Relaxed crystal structures

BeZrN2 (P3m1), relaxed in r2SCAN:
{"group": "P3m1", "cell": {"a": 3.178, "c": 4.865}, "sites": [["Zr", "1a", 0, 0, 0], ["N", "1b", "1/3", "2/3", 0.2133], ["Be", "1b", "1/3", "2/3", 0.549], ["N", "1c", "2/3", "1/3", 0.7129]]}

BeZrN2 (Cm), relaxed in r2SCAN:
{"group": "Cm", "cell": {"a": 5.833, "b": 3.07, "c": 4.916, "beta": 85.39}, "sites": [["Zr", "2a", 0.02, 0, 0], ["N", "2a", 0.331, 0, 0.209], ["Be", "2a", 0.283, 0, 0.5377], ["N", "2a", 0.7097, 0, 0.7186]]}

Ca2HfZrN4 (P2/m), relaxed in r2SCAN:
{"group": "P2/m", "cell": {"a": 5.706, "b": 3.294, "c": 5.904, "beta": 108.8}, "sites": [["Zr", "1a", 0, 0, 0], ["Hf", "1e", 0.5, 0.5, 0], ["Ca", "1f", 0, 0.5, 0.5], ["Ca", "1g", 0.5, 0, 0.5], ["N", "2m", 0.736, 0, 0.2137], ["N", "2n", 0.24, 0.5, 0.2141]]}

Li3MgScZrN4 (Cm), relaxed in r2SCAN:
{"group": "Cm", "cell": {"a": 12.481, "b": 3.294, "c": 5.697, "beta": 117.31}, "sites": [["Zr", "2a", 0, 0, 0], ["Sc", "2a", 0.5, 0, 0.5059], ["N", "2a", 0.1111, 0, 0.7882], ["N", "2a", 0.6042, 0, 0.2734], ["N", "2a", 0.8799, 0, 0.2134], ["N", "2a", 0.384, 0, 0.7264], ["Mg", "2a", 0.3013, 0, 0.9745], ["Li", "2a", 0.8114, 0, 0.4803], ["Li", "2a", 0.1802, 0, 0.5007], ["Li", "2a", 0.6765, 0, 0.0314]]}

Li6ThZr2N6 (P-31m), relaxed in r2SCAN:
{"group": "P-31m", "cell": {"a": 5.932, "c": 5.44}, "sites": [["Th", "1a", 0, 0, 0], ["Zr", "2c", "1/3", "2/3", 0], ["N", "6k", 0.3504, 0, 0.2248], ["Li", "6k", 0.3408, 0, 0.6082]]}

Li18Zr9AsN17 (P3m1), relaxed in r2SCAN:
{"group": "P3m1", "cell": {"a": 9.942, "c": 5.564}, "sites": [["As", "1a", 0, 0, 0.2857], ["N", "1b", "1/3", "2/3", 0.2182], ["N", "1c", "2/3", "1/3", 0.2211], ["N", "6e", 0.3398, 0.0002, 0.2187], ["Zr", "3d", 0.8826, 0.1174, 0.9919], ["Zr", "3d", 0.2229, 0.7771, -0.0064], ["Zr", "3d", 0.555, 0.445, 0.0094], ["N", "3d", 0.1133, 0.8867, 0.7919], ["N", "3d", 0.4442, 0.5558, 0.7781], ["N", "3d", 0.777, 0.223, 0.7791], ["Li", "1a", 0, 0, 0.6787], ["Li", "1b", "1/3", "2/3", 0.6152], ["Li", "1c", "2/3", "1/3", 0.6271], ["Li", "6e", 0.3419, 0.0039, 0.6216], ["Li", "3d", 0.1277, 0.8723, 0.3979], ["Li", "3d", 0.4431, 0.5569, 0.3748], ["Li", "3d", 0.7774, 0.2226, 0.3829]]}

Li2MgZr2N4 (R-3m), relaxed in r2SCAN:
{"group": "R-3m", "cell": {"a": 3.244, "c": 31.703}, "sites": [["Mg", "3a", 0, 0, 0], ["Zr", "6c", 0, 0, 0.4139], ["N", "6c", 0, 0, 0.291], ["N", "6c", 0, 0, 0.1191], ["Li", "6c", 0, 0, 0.1867]]}

Li6SrHf2Zr2N8 (R-3m), relaxed in r2SCAN:
{"group": "R-3m", "cell": {"a": 3.287, "c": 66.491}, "sites": [["Sr", "3a", 0, 0, 0], ["Hf", "6c", 0, 0, 0.3781], ["Zr", "6c", 0, 0, 0.4592], ["N", "6c", 0, 0, 0.3065], ["N", "6c", 0, 0, 0.0625], ["N", "6c", 0, 0, 0.2256], ["N", "6c", 0, 0, 0.1441], ["Li", "6c", 0, 0, 0.2576], ["Li", "6c", 0, 0, 0.0946], ["Li", "6c", 0, 0, 0.1761]]}

Li2MgHfZrN4 (P2/c), relaxed in r2SCAN:
{"group": "P2/c", "cell": {"a": 10.722, "b": 6.455, "c": 5.59, "beta": 100.01}, "sites": [["Mg", "2e", 0, 0.1263, 0.25], ["Mg", "2e", 0, 0.6238, 0.25], ["Zr", "4g", 0.2416, 0.8747, 0.1639], ["Hf", "4g", 0.242, 0.3754, 0.1641], ["N", "4g", 0.127, 0.8733, 0.4605], ["N", "4g", 0.1276, 0.3767, 0.4577], ["N", "4g", 0.3572, 0.8735, 0.8679], ["N", "4g", 0.3567, 0.3766, 0.87], ["Li", "4g", 0.4399, 0.8743, 0.5628], ["Li", "4g", 0.4397, 0.3757, 0.5637]]}

Li2MgHfZrN4 (R3m), relaxed in r2SCAN:
{"group": "R3m", "cell": {"a": 3.227, "c": 63.372}, "sites": [["Mg", "3a", 0, 0, 0], ["N", "3a", 0, 0, 0.3546], ["Hf", "3a", 0, 0, 0.7069], ["N", "3a", 0, 0, 0.0591], ["Mg", "3a", 0, 0, 0.4137], ["N", "3a", 0, 0, 0.7683], ["Hf", "3a", 0, 0, 0.1205], ["N", "3a", 0, 0, 0.4729], ["Li", "3a", 0, 0, 0.8201], ["Li", "3a", 0, 0, 0.5068], ["N", "3a", 0, 0, 0.8539], ["Zr", "3a", 0, 0, 0.2066], ["N", "3a", 0, 0, 0.5593], ["Li", "3a", 0, 0, 0.9064], ["Li", "3a", 0, 0, 0.5932], ["N", "3a", 0, 0, 0.9403], ["Zr", "3a", 0, 0, 0.2929], ["N", "3a", 0, 0, 0.6455]]}

Li2MgHfZrN4 (P3m1), relaxed in r2SCAN:
{"group": "P3m1", "cell": {"a": 3.266, "c": 10.944}, "sites": [["Zr", "1a", 0, 0, 0], ["N", "1b", "1/3", "2/3", 0.1018], ["Li", "1c", "2/3", "1/3", 0.1975], ["Li", "1b", "1/3", "2/3", 0.3178], ["N", "1c", "2/3", "1/3", 0.3824], ["Hf", "1a", 0, 0, 0.5017], ["N", "1b", "1/3", "2/3", 0.5952], ["Mg", "1b", "1/3", "2/3", 0.7731], ["N", "1c", "2/3", "1/3", 0.8797]]}
